Relaxed surfaces of Sn3Se3S3Be2Cl4 (P2/m)

Miller indices refer to the conventional cell with roughly a = 6.5 Å, b = 11.1 Å, c = 12.4 Å, beta = 100.1°. A slab's termination, or an adsorbate's site, needn't be the most stable one. Unless it was free, the lattice is the bulk crystal's, which may come from another functional.

A (001) slab (4 Be, 8 Cl, 6 S, 6 Se and 6 Sn atoms), relaxed in r2SCAN with the first 10 atoms held:
30
Lattice="6.5156 0 0 0 11.0373 0 0 0 23.1609" pbc="T T F"
Cl 4.382 0 9.312
Cl 0.015 2.761 9.288
Cl 4.351 5.519 9.28
Cl 0.015 8.277 9.288
Se 2.197 0 12.783
Se 2.202 3.679 12.783
Se 2.202 7.359 12.783
S 5.468 1.838 12.963
S 5.474 5.519 12.965
S 5.468 9.199 12.963
Cl 0.001 5.519 7.149
Cl 0.004 0 7.15
Cl 4.363 2.752 7.158
Cl 4.363 8.285 7.158
Be 5.449 1.379 8.228
Be 5.441 4.138 8.221
Be 5.441 6.899 8.221
Be 5.449 9.659 8.228
Sn 4.373 0 14.402
Sn 1.115 1.839 14.401
Sn 4.374 3.679 14.402
Sn 1.116 5.519 14.403
Sn 4.374 7.359 14.402
Sn 1.115 9.198 14.401
S 3.276 1.839 15.84
S 3.278 5.519 15.841
S 3.276 9.198 15.84
Se 0.03 0 16.019
Se 0.031 3.678 16.018
Se 0.031 7.359 16.018

A (10-3) slab (12 Be, 24 Cl, 18 S, 18 Se and 18 Sn atoms), relaxed in r2SCAN with the first 34 atoms held:
90
Lattice="11.0373 0 0 0 21.3428 0 0 0 27.4631" pbc="T T F"
Cl 2.761 17.141 11.071
Cl 8.277 17.141 11.071
Cl 0 18.88 12.334
Cl 5.519 18.924 12.327
Sn 0 10.627 12.719
Sn 3.678 10.627 12.719
Sn 7.359 10.627 12.719
Se 0 13.339 12.659
Se 3.679 13.336 12.656
Se 7.359 13.336 12.656
Se 0 7.915 12.779
Se 3.679 7.919 12.782
Se 7.359 7.919 12.782
Cl 5.519 2.33 13.111
Cl 0 2.375 13.104
Cl 2.761 4.113 14.367
Cl 8.277 4.113 14.367
S 1.838 10.687 14.525
S 5.519 10.692 14.527
S 9.199 10.687 14.525
Be 1.381 2.612 14.604
Be 4.14 2.612 14.604
Be 6.897 2.612 14.604
Be 9.656 2.612 14.604
Sn 1.838 13.284 14.604
Sn 5.519 13.284 14.604
Sn 9.199 13.284 14.604
S 1.838 15.881 14.683
S 5.519 15.875 14.682
S 9.199 15.881 14.683
Cl 2.761 1.112 14.842
Cl 8.277 1.112 14.842
Cl 0 2.85 16.105
Cl 5.519 2.895 16.097
S 1.841 4.743 7.353
S 5.519 4.735 7.364
S 9.196 4.743 7.353
Sn 0 5.46 8.818
Sn 3.678 5.462 8.824
Sn 7.36 5.462 8.824
Se 0 8.091 8.86
Se 3.678 8.093 8.861
Se 7.359 8.093 8.861
Cl 0 18.395 9.335
Cl 5.519 18.398 9.336
Cl 2.753 20.144 10.592
Cl 8.285 20.144 10.592
S 1.838 5.385 10.708
S 5.519 5.396 10.716
S 9.199 5.385 10.708
Sn 1.838 7.957 10.84
Sn 5.519 7.96 10.84
Sn 9.199 7.957 10.84
Be 1.378 18.639 10.833
Be 4.139 18.65 10.832
Be 6.899 18.65 10.832
Be 9.659 18.639 10.833
S 1.839 10.557 10.911
S 5.519 10.558 10.912
S 9.199 10.557 10.911
Cl 5.519 6.729 16.34
Cl 0 6.718 16.357
Se 3.67 18.637 16.418
Se 7.367 18.637 16.418
Sn 0 15.958 16.481
Sn 3.68 15.955 16.479
Sn 7.357 15.955 16.479
Se 0 18.67 16.466
Se 0 13.245 16.553
Se 3.679 13.243 16.552
Se 7.358 13.243 16.552
Cl 2.761 8.399 17.677
Cl 8.277 8.399 17.677
Be 1.381 6.892 17.867
Be 4.14 6.893 17.855
Be 6.898 6.893 17.855
Be 9.656 6.892 17.867
Cl 2.761 5.383 18.047
Cl 8.276 5.383 18.047
S 1.843 15.963 18.322
S 5.519 15.982 18.327
S 9.194 15.963 18.322
Sn 5.519 18.498 18.413
Sn 1.836 18.473 18.461
Sn 9.201 18.473 18.461
Cl 0 7.071 19.373
Cl 5.519 7.067 19.361
Se 3.686 19.237 20.044
Se 7.351 19.237 20.044
Se 0 19.076 20.138

A (10-2) slab (12 Be, 24 Cl, 18 S, 18 Se and 18 Sn atoms), relaxed in r2SCAN with the first 40 atoms held:
90
Lattice="11.0373 0 0 0 16.4668 0 0 0 30.1578" pbc="T T F"
S 1.838 8.973 12.03
S 5.519 8.968 12.027
S 9.199 8.973 12.03
Cl 0 0.496 12.287
Cl 5.519 0.452 12.285
Se 0 5.964 13.24
Se 3.679 5.967 13.243
Se 7.359 5.967 13.243
Cl 2.761 15.336 13.69
Cl 8.277 15.336 13.69
Be 1.381 0.384 13.802
Be 4.14 0.384 13.802
Be 6.897 0.384 13.802
Be 9.656 0.384 13.802
Sn 0 8.618 13.802
Sn 3.678 8.618 13.802
Sn 7.359 8.618 13.802
Cl 2.761 1.899 13.915
Cl 8.277 1.899 13.915
Se 0 11.272 14.365
Se 3.679 11.269 14.362
Se 7.359 11.269 14.362
Cl 0 0.272 15.318
Cl 5.519 0.317 15.32
S 1.838 8.262 15.575
S 5.519 8.267 15.578
S 9.199 8.262 15.575
Sn 1.838 10.772 16.246
Sn 5.519 10.772 16.246
Sn 9.199 10.772 16.246
S 1.838 13.282 16.918
S 5.519 13.277 16.915
S 9.199 13.282 16.918
Cl 0 4.805 17.175
Cl 5.519 4.76 17.172
Se 0 10.273 18.128
Se 3.679 10.276 18.13
Se 7.359 10.276 18.13
Cl 2.761 3.178 18.577
Cl 8.277 3.178 18.577
S 1.841 4.138 7.225
S 5.519 4.124 7.235
S 9.197 4.138 7.225
Cl 0 13.618 8.134
Cl 5.519 13.625 8.148
Sn 0 4.496 8.817
Sn 3.677 4.494 8.823
Sn 7.36 4.494 8.823
Se 0 7.046 9.468
Se 3.678 7.046 9.469
Se 7.359 7.046 9.469
Cl 2.762 11.932 9.471
Cl 8.276 11.932 9.471
Be 1.38 13.44 9.64
Be 9.657 13.44 9.64
Be 4.14 13.439 9.652
Be 6.897 13.439 9.652
Cl 2.76 14.951 9.82
Cl 8.277 14.951 9.82
S 1.838 3.985 10.638
S 5.519 3.991 10.648
S 9.2 3.985 10.638
Cl 0 13.255 11.148
Cl 5.519 13.242 11.164
Sn 1.839 6.455 11.362
Sn 5.519 6.456 11.362
Sn 9.198 6.455 11.362
Be 1.382 4.698 18.689
Be 4.143 4.687 18.69
Be 6.895 4.687 18.69
Be 9.656 4.698 18.689
Sn 0 12.935 18.685
Sn 3.68 12.935 18.684
Sn 7.357 12.935 18.684
Cl 2.768 6.207 18.8
Cl 8.269 6.207 18.8
Se 3.671 15.558 19.248
Se 7.367 15.558 19.248
Se 0 15.576 19.297
Cl 0 4.586 20.202
Cl 5.519 4.583 20.207
S 1.843 12.515 20.478
S 5.519 12.532 20.486
S 9.195 12.515 20.478
Sn 1.836 14.925 21.194
Sn 9.201 14.925 21.194
Sn 5.519 14.958 21.157
Se 3.685 15.294 22.913
Se 7.352 15.294 22.913
Se 0 15.132 22.964
